Relaxed structures from a DFT study of the aqueous equilibrium [MoO3(C2H3O2)(OH)]²⁻ + C2H4O2 ⇌ [MoO3(C2H3O2)2(H2O)]²⁻; ligand, in any protonation state: acetate

They can include metastable forms and fragments. Learned potentials proposed many of the starting structures.

A dissolved species (4 C, 8 H, 1 Mo and 8 O atoms, charge -2, singlet), relaxed in B3LYP-D4 in a continuum of water:
21
pbc="F F F"
Mo -1.996 0.616 0.443
O -0.669 -1.167 0.771
C 0.303 -1.47 1.544
C 0.776 -2.906 1.488
O 0.877 -0.651 2.305
H -0.084 -3.591 1.515
H 1.294 -3.066 0.528
H 1.468 -3.132 2.309
O -0.523 0.674 -1.25
C 0.495 1.381 -1.56
C 1.036 1.188 -2.96
O 1.052 2.192 -0.778
H 1.858 1.882 -3.173
H 0.227 1.328 -3.693
H 1.396 0.151 -3.065
O -2.609 0.39 2.059
O -2.466 2.239 0.017
O -2.988 -0.411 -0.556
O -0.171 1.596 1.464
H 0.326 0.835 1.881
H 0.397 1.922 0.709

A dissolved species (4 C, 6 H, 1 Mo and 7 O atoms, charge -2, singlet), relaxed in B3LYP-D4 in a continuum of water:
18
pbc="F F F"
Mo -0.636 -0.541 1.932
O 0.5 1.365 1.231
C 1.532 0.712 0.882
C 2.71 1.402 0.264
O 1.52 -0.548 1.041
H 2.543 1.446 -0.825
H 2.8 2.431 0.638
H 3.635 0.84 0.448
O -2.794 -1.46 -0.609
C -1.788 -0.855 -1.027
C -1.613 -0.571 -2.508
O -0.832 -0.422 -0.281
H -0.666 -1.011 -2.858
H -1.545 0.517 -2.666
H -2.447 -0.975 -3.096
O 0.136 -0.273 3.476
O -0.859 -2.264 1.857
O -2.197 0.205 2.1

A dissolved species (4 C, 6 H, 1 Mo and 7 O atoms, charge -2, singlet), relaxed in B3LYP-D4 in a continuum of water:
18
pbc="F F F"
Mo 1.072 -1.17 0.31
O -2.55 1.162 1.262
C -1.631 0.326 1.415
C -1.576 -0.509 2.679
O -0.716 0.162 0.527
H -2.473 -0.356 3.291
H -1.468 -1.574 2.427
H -0.685 -0.225 3.259
O 1.565 0.817 -0.768
C 0.919 0.498 -1.815
C 0.8 1.449 -2.967
O 0.347 -0.636 -1.835
H 1.698 2.076 -3.048
H 0.617 0.908 -3.905
H -0.062 2.109 -2.772
O 1.611 -0.669 1.884
O 0.029 -2.548 0.5
O 2.503 -1.821 -0.443

A dissolved species (4 C, 6 H, 1 Mo and 7 O atoms, charge -2, singlet), relaxed in B3LYP-D4 in a continuum of water:
18
pbc="F F F"
Mo -1.203 -1.856 0.005
O 0.865 -1.082 0.112
C 1.659 -0.073 0.129
C 3.123 -0.425 0.331
O 1.307 1.115 -0.005
H 3.243 -0.966 1.282
H 3.755 0.473 0.336
H 3.452 -1.102 -0.473
O -1.354 0.099 -1.233
C -1.518 0.815 -0.196
C -1.774 2.286 -0.301
O -1.509 0.23 0.933
H -1.302 2.699 -1.202
H -2.864 2.439 -0.38
H -1.418 2.807 0.597
O -0.654 -2.849 -1.316
O -2.939 -1.93 -0.122
O -0.868 -2.678 1.504

A dissolved species (4 C, 6 H, 1 Mo and 7 O atoms, charge -2, singlet), relaxed in B3LYP-D4 in a continuum of water:
18
pbc="F F F"
Mo -1.171 -1.856 -0.132
O 0.874 -1.064 0.104
C 1.667 -0.064 0.248
C 3.127 -0.438 0.446
O 1.319 1.132 0.228
H 3.751 0.45 0.604
H 3.486 -0.985 -0.441
H 3.222 -1.117 1.308
O -1.299 0.149 -1.286
C -1.566 0.816 -0.238
C -1.838 2.288 -0.303
O -1.588 0.191 0.869
H -2.26 2.563 -1.278
H -2.508 2.595 0.511
H -0.879 2.816 -0.179
O -0.546 -2.793 -1.461
O -2.897 -1.952 -0.348
O -0.897 -2.73 1.349

A dissolved species with 12 outer waters (4 C, 30 H, 1 Mo and 19 O atoms, charge -2, singlet), relaxed in B3LYP-D4 in a continuum of water:
54
pbc="F F F"
Mo 0 -0.57 1.078
O 1.633 1.116 0.8
C 2.341 0.371 0.06
C 3.601 0.848 -0.585
O 1.907 -0.811 -0.146
H 3.37 1.094 -1.635
H 3.983 1.746 -0.084
H 4.356 0.05 -0.586
O -0.148 -1.309 -2.289
C -0.522 -0.149 -2.05
C -1.09 0.728 -3.144
O -0.45 0.395 -0.878
H -0.442 1.608 -3.277
H -2.084 1.093 -2.847
H -1.16 0.178 -4.09
O 0.966 -1.136 2.41
O -0.901 -1.964 0.589
O -1.123 0.55 1.817
O -3.257 1.863 0.745
H -2.564 1.323 1.198
H -2.713 2.413 0.14
O -4.01 -0.269 -0.903
H -3.801 0.515 -0.344
H -4.863 -0.06 -1.309
O -3.05 3.764 2.902
H -3.278 3.159 2.165
H -2.111 3.537 3.083
O 0.955 3.796 0.924
H 1.401 2.924 0.861
H 0.194 3.685 0.309
O -1.169 3.023 -0.695
H -0.87 2.084 -0.806
H -1.252 3.373 -1.595
O 1.673 1.827 4.725
H 1.819 2.454 5.448
H 0.937 2.222 4.198
O 1.747 -4.739 -0.297
H 2.174 -4.066 -0.875
H 0.781 -4.659 -0.487
O -0.385 2.828 3.16
H -0.655 1.979 2.738
H 0.094 3.294 2.432
O 2.077 -3.727 2.286
H 1.942 -4.056 1.366
H 1.69 -2.826 2.298
O -1.276 -3.516 -3.378
H -0.866 -2.653 -3.13
H -0.644 -3.928 -3.986
O -0.973 -4.401 -0.719
H -1.103 -4.17 -1.667
H -1.008 -3.537 -0.25
O 2.969 -2.714 -1.785
H 2.554 -2.608 -2.655
H 2.608 -1.974 -1.242

A dissolved species with 12 outer waters (4 C, 30 H, 1 Mo and 19 O atoms, charge -2, singlet), relaxed in B3LYP-D4 in a continuum of water:
54
pbc="F F F"
Mo 0.84 -0.134 0.363
O 2.037 1.802 0.383
C 3.086 1.236 -0.058
C 4.335 2.009 -0.332
O 3.011 -0.014 -0.289
H 4.258 2.42 -1.353
H 4.429 2.849 0.369
H 5.216 1.357 -0.285
O -1.212 0.066 -2.404
C -0.098 0.61 -2.589
C 0.167 1.352 -3.88
O 0.846 0.622 -1.726
H 1.24 1.386 -4.112
H -0.189 2.388 -3.748
H -0.395 0.902 -4.71
O 1.433 -0.438 1.974
O 0.533 -1.735 -0.266
O -0.683 0.676 0.633
O 2.011 -3.858 0.843
H 1.64 -4.673 0.473
H 1.537 -3.137 0.374
O 1.32 1.567 3.879
H 0.47 1.964 3.581
H 1.437 0.813 3.258
O -1.351 3.164 -0.716
H -1.007 2.374 -0.256
H -2.128 2.81 -1.197
O -3.486 0.457 0.566
H -2.512 0.541 0.64
H -3.632 -0.509 0.414
O 0.666 -2.898 3.154
H 1.175 -3.407 2.487
H 0.876 -1.974 2.906
O -3.462 1.651 -1.943
H -3.611 1.24 -1.058
H -2.732 1.108 -2.307
O -3.761 -2.241 0.078
H -3.453 -2.27 -0.857
H -2.997 -2.597 0.587
O -1.107 2.394 2.786
H -0.997 1.8 2.01
H -1.112 3.286 2.407
O 3.384 3.268 3.247
H 3.639 3.691 4.079
H 2.631 2.672 3.49
O -1.407 -3.199 1.186
H -0.916 -3.129 2.031
H -0.81 -2.735 0.563
O -0.165 -3.548 -2.301
H -1.076 -3.23 -2.468
H 0.158 -2.929 -1.615
O -2.667 -2.224 -2.49
H -3.234 -2.23 -3.276
H -2.175 -1.37 -2.523

A dissolved species with 12 outer waters (4 C, 32 H, 1 Mo and 20 O atoms, charge -2, singlet), relaxed in B3LYP-D4 in a continuum of water:
57
pbc="F F F"
Mo -0.619 0.573 -0.391
O 0.311 -1.332 0.337
C 0.848 -1.679 1.447
C 0.899 -3.156 1.744
O 1.336 -0.854 2.26
H 1.646 -3.621 1.08
H 1.184 -3.339 2.787
H -0.073 -3.62 1.524
O 1.119 0.243 -1.76
C 2.3 0.727 -1.879
C 3.047 0.378 -3.141
O 2.839 1.454 -1.008
H 4.029 0.866 -3.168
H 2.452 0.682 -4.015
H 3.174 -0.715 -3.196
O -1.558 0.592 1.08
O -0.731 2.204 -1.005
O -1.569 -0.372 -1.493
O 1.111 1.361 0.921
H 1.322 0.596 1.533
H 1.886 1.465 0.292
O -5.064 -1.293 1.257
H -5.962 -1.185 0.912
H -4.533 -1.595 0.477
O 0.243 4.654 -0.141
H 0.456 4.473 0.8
H -0.166 3.812 -0.446
O 0.132 -3.329 -1.578
H 0.143 -2.815 -2.417
H 0.197 -2.634 -0.884
O 0.767 3.615 2.408
H 0.982 2.781 1.92
H 1.54 3.807 2.959
O 0.446 3.184 -3.386
H -0.034 2.781 -2.632
H 1.225 3.59 -2.952
O -3.629 -2.097 -0.926
H -3.188 -2.978 -0.887
H -2.9 -1.47 -1.138
O -2.218 -4.491 -0.89
H -1.354 -4.112 -1.202
H -2.5 -5.092 -1.596
O -2.139 -1.355 3.021
H -1.94 -0.701 2.319
H -1.403 -1.254 3.66
O 2.521 4.224 -1.669
H 2.768 3.314 -1.413
H 1.77 4.445 -1.067
O 0.273 -1.539 -3.721
H 1.046 -1.675 -4.289
H 0.558 -0.851 -3.075
O 0.117 -0.975 4.736
H 0.688 -0.963 3.935
H 0.375 -1.778 5.212
O -1.668 2.399 3.204
H -0.841 2.904 3.067
H -1.662 1.751 2.467

A dissolved species with 12 outer waters (4 C, 32 H, 1 Mo and 20 O atoms, charge -2, singlet), relaxed in B3LYP-D4 in a continuum of water:
57
pbc="F F F"
Mo -0.614 0.19 0.832
O 1.237 -1.087 0.599
C 2.167 -1.396 1.425
C 2.983 -2.625 1.111
O 2.419 -0.721 2.455
H 2.315 -3.483 0.949
H 3.536 -2.458 0.173
H 3.691 -2.843 1.919
O 0.509 1.108 -0.784
C 1.427 1.982 -0.957
C 1.933 2.142 -2.369
O 1.917 2.67 -0.026
H 2.458 3.097 -2.496
H 1.105 2.057 -3.087
H 2.637 1.319 -2.575
O -0.883 -0.685 2.318
O -1.626 1.603 0.97
O -1.421 -0.796 -0.372
O 0.915 1.379 2.036
H 1.576 0.695 2.336
H 1.392 1.966 1.386
O 0.805 -1.042 -3.865
H 0.913 -1.665 -3.098
H 0.784 -1.611 -4.649
O -4.261 -0.619 -0.547
H -3.31 -0.828 -0.467
H -4.258 0.364 -0.588
O -1.689 -0.133 -3.053
H -1.616 -0.366 -2.101
H -0.818 -0.4 -3.429
O -3.874 2.165 -0.587
H -3.097 2.042 -0.001
H -3.476 2.291 -1.484
O -0.254 -0.672 5.042
H -0.479 -0.648 4.087
H 0.635 -1.088 5.069
O 2.35 -1.801 4.97
H 2.489 -1.488 4.045
H 2.302 -2.766 4.899
O -0.862 4.415 -2.224
H 0.037 4.323 -2.573
H -0.762 4.326 -1.242
O -2.632 2.443 -3.033
H -1.931 3.089 -2.786
H -2.194 1.558 -3.079
O -1.29 -3.548 -0.419
H -0.985 -3.665 0.508
H -1.464 -2.58 -0.46
O -0.581 4.133 0.505
H -1.029 3.281 0.707
H 0.363 3.889 0.513
O 1.084 -2.644 -1.687
H 0.273 -3.128 -1.417
H 1.22 -2.036 -0.925
O -0.432 -3.429 2.274
H -1.05 -3.819 2.909
H -0.584 -2.458 2.341
